Relaxed structures: Cmcm HfGe2(001) on R-3c InF3(01-12)

3 cells of HfGe2(001) on 3 of InF3(01-12), with [1-10] along [20-2-1]; the film is strained by +4.4% and −0.9% in the plane and −1.1% along its normal. The learned potential PET-MAD placed the film on the substrate, for up to three pairs of terminations. DFT then relaxed up to 6 Å on each side of the interface, with the rest of the substrate held and the rest of the film rigid, and the same atoms of each slab alone.

The interface (90 F, 42 Ge, 21 Hf and 30 In atoms), relaxed in r2SCAN+rVV10:
183
Lattice="5.0827 5.7461 0 -10.1654 5.7461 0 0 0 44.8" pbc="T T F"
F -8.516 5.462 6.706
F -3.433 5.462 6.706
F 1.65 5.462 6.706
F -1.533 3.515 7.878
F -6.616 9.261 7.878
F -1.533 9.261 7.878
F -0.817 0.676 7.967
F -5.899 6.422 7.967
F -0.817 6.422 7.967
In -7.622 5.303 8.43
In -2.54 5.303 8.43
In 2.543 5.303 8.43
In -0.031 2.406 8.678
In -5.114 8.152 8.678
In -0.031 8.152 8.678
F -8.46 7.158 9.085
F -3.377 7.158 9.085
F 1.706 7.158 9.085
F -4.16 4.131 9.157
F 0.923 4.131 9.157
F -4.16 9.877 9.157
F -6.916 5.039 10.398
F -1.833 5.039 10.398
F 3.249 5.039 10.398
F -0.889 2.148 10.522
F -5.972 7.894 10.522
F -0.889 7.894 10.522
F -3.43 2.966 11.76
F 1.653 2.966 11.76
F -9.293 5.84 11.756
F -4.21 5.84 11.756
F 0.872 5.84 11.756
F -3.43 8.713 11.76
In 0 1.875 12.361
In -7.624 4.748 12.361
In -2.541 4.748 12.361
In 2.541 4.748 12.361
In -5.083 7.622 12.361
In 0 7.622 12.361
F -5.951 3.668 12.961
F -0.868 3.668 12.961
F -6.756 6.541 12.961
F -1.673 6.541 12.961
F 3.409 6.541 12.961
F -5.951 9.414 12.961
F 0.805 1.563 14.253
F -3.347 4.436 14.253
F 1.736 4.436 14.253
F -4.277 7.309 14.253
F 0.806 7.309 14.253
F -3.347 10.182 14.253
F -1.673 2.33 15.546
F -5.951 5.204 15.546
F -0.868 5.204 15.546
F 4.215 5.204 15.546
F -6.756 8.077 15.546
F -1.673 8.077 15.546
In 0 1.25 16.146
In -2.541 4.123 16.146
In 2.541 4.123 16.146
In -5.083 6.996 16.146
In 0 6.996 16.146
In -2.541 9.87 16.146
F -4.215 3.043 16.745
F 0.868 3.043 16.745
F -8.492 5.916 16.745
F -3.409 5.916 16.745
F 1.673 5.916 16.745
F -4.215 8.789 16.745
F -0.805 0.938 18.038
F -1.736 3.811 18.038
F 3.347 3.811 18.038
F -5.888 6.684 18.038
F -0.805 6.684 18.038
F -1.736 9.557 18.038
F -4.215 4.579 19.33
F 0.868 4.579 19.33
F -8.492 7.451 19.33
F -3.409 7.452 19.33
F 1.673 7.452 19.33
F -4.215 10.325 19.33
In -2.536 3.503 19.881
In 2.544 3.501 19.887
In 0.007 6.379 19.887
In 0.012 0.617 19.96
In -5.077 6.363 19.998
In -2.55 9.236 19.97
F -0.903 2.397 20.53
F -6.782 5.295 20.512
F -1.631 5.266 20.547
F 3.412 5.284 20.48
F -0.861 8.152 20.482
F -6.002 8.145 20.573
F -3.456 3.054 21.656
F 0.942 6.022 21.715
F 1.717 3.348 21.791
F -9.431 6.166 21.904
F -3.233 8.869 21.922
F -4.471 6.103 21.985
F -0.795 3.844 22.876
F -1.665 6.886 22.926
F -5.868 9.832 22.983
F -5.81 3.819 23.146
F 3.403 6.668 23.176
F -6.63 6.873 23.238
In -2.521 2.761 23.438
In -0.064 5.67 23.438
In -7.461 8.69 23.524
F -3.235 4.612 23.878
In -10.039 5.793 23.914
In -2.427 8.604 23.875
In -5.118 5.582 24.015
F -8.167 4.837 24.081
F 0.873 7.419 24.092
F 1.02 1.997 24.218
F 1.44 4.538 24.561
F -4.488 7.929 24.681
F -1.289 5.568 25.11
F -1.651 2.771 25.317
F -6.668 9.317 25.457
Ge 5.01 5.71 26.624
Ge -4.213 5.059 26.732
Ge -2.084 8.87 26.683
Hf 1.898 4.132 26.773
Ge -7.54 6.835 26.806
Ge 1.295 6.865 26.801
Hf -4.83 7.863 26.75
Ge -0.63 3.01 26.965
Hf -1.347 5.993 27.052
Ge -5.828 5.89 28.529
Ge -6.178 9.463 28.549
Hf -1.673 1.063 28.643
Hf -5.069 2.985 28.557
Ge -2.427 3.934 28.562
Hf -8.479 4.896 28.61
Ge 1.104 2.027 28.704
Ge -2.882 7.46 28.677
Ge 0.649 5.576 28.81
Ge -0.724 3.055 30.489
Ge -4.131 4.966 30.476
Hf -1.441 5.91 30.526
Ge -7.486 6.874 30.537
Ge 1.369 7.214 30.54
Hf -4.836 7.852 30.521
Ge -2.022 9.089 30.477
Ge -5.418 10.988 30.474
Hf 1.994 3.986 30.576
Hf -1.701 1.101 32.37
Ge 0.98 2.056 32.369
Hf -5.089 3.016 32.37
Ge -2.409 3.971 32.369
Hf -8.478 4.931 32.37
Ge 0.609 5.561 32.371
Ge -5.797 5.887 32.369
Ge -2.78 7.477 32.371
Ge -6.168 9.392 32.371
Ge -0.73 3.017 34.24
Hf 1.954 3.957 34.188
Ge -4.118 4.933 34.24
Hf -1.435 5.873 34.188
Ge -7.507 6.848 34.24
Ge 1.379 7.246 34.212
Hf -4.823 7.788 34.188
Ge -2.01 9.162 34.212
Ge -5.398 11.077 34.212
Ge 0.63 5.606 35.979
Ge -2.758 7.522 35.979
Ge -6.147 9.437 35.979
Hf -1.714 1.054 36.166
Ge 0.96 2.03 36.21
Hf -5.102 2.969 36.166
Ge -2.429 3.945 36.21
Hf -8.491 4.885 36.166
Ge -5.817 5.861 36.21
Hf 1.997 4.062 37.74
Hf -1.391 5.978 37.74
Hf -4.779 7.893 37.74
Ge -0.696 3.08 37.961
Ge -4.085 4.996 37.961
Ge -7.474 6.911 37.961
Ge 1.237 6.811 38.104
Ge -2.152 8.727 38.104
Ge -5.54 10.642 38.104

The strained slab of Cmcm HfGe2(001) alone (42 Ge and 21 Hf atoms), relaxed in r2SCAN+rVV10:
63
Lattice="5.0827 5.7461 0 -10.1654 5.7461 0 0 0 25.6" pbc="T T F"
Ge 1.283 6.826 7.129
Ge -2.105 8.742 7.129
Ge -5.494 10.657 7.129
Ge -0.636 3.096 7.203
Ge -4.025 5.012 7.203
Ge -7.413 6.927 7.203
Hf 2.047 4.097 7.402
Hf -1.341 6.013 7.402
Hf -4.729 7.928 7.402
Ge 1.015 2.032 8.949
Ge -2.373 3.947 8.949
Ge -5.762 5.862 8.949
Hf -1.648 1.069 8.97
Hf -5.037 2.985 8.97
Hf -8.425 4.9 8.97
Ge 0.618 5.524 9.174
Ge -2.77 7.439 9.174
Ge -6.159 9.354 9.174
Ge -0.661 3.008 10.914
Ge -4.05 4.924 10.914
Ge -7.438 6.839 10.914
Ge 1.419 7.188 10.915
Ge -1.97 9.103 10.915
Ge -5.358 11.019 10.915
Hf 2.012 3.982 10.984
Hf -1.377 5.897 10.984
Hf -4.765 7.813 10.984
Hf -1.651 1.089 12.801
Ge 1.029 2.045 12.8
Hf -5.04 3.005 12.801
Ge -2.359 3.96 12.8
Hf -8.428 4.92 12.801
Ge 0.658 5.55 12.803
Ge -5.748 5.875 12.8
Ge -2.73 7.466 12.803
Ge -6.119 9.381 12.803
Hf 2.003 3.946 14.619
Hf -1.385 5.862 14.619
Ge 1.428 7.235 14.643
Hf -4.774 7.777 14.619
Ge -1.96 9.15 14.643
Ge -5.349 11.066 14.643
Ge -0.68 3.006 14.671
Ge -4.069 4.922 14.671
Ge -7.457 6.837 14.671
Ge 0.679 5.595 16.41
Ge -2.709 7.511 16.41
Ge -6.098 9.426 16.41
Hf -1.664 1.043 16.597
Ge 1.009 2.019 16.641
Hf -5.053 2.958 16.597
Ge -2.379 3.934 16.641
Hf -8.441 4.874 16.597
Ge -5.768 5.849 16.641
Hf 2.047 4.051 18.171
Hf -1.342 5.967 18.171
Hf -4.73 7.882 18.171
Ge -0.647 3.069 18.393
Ge -4.036 4.984 18.393
Ge -7.424 6.9 18.393
Ge 1.286 6.8 18.535
Ge -2.102 8.716 18.535
Ge -5.491 10.631 18.535
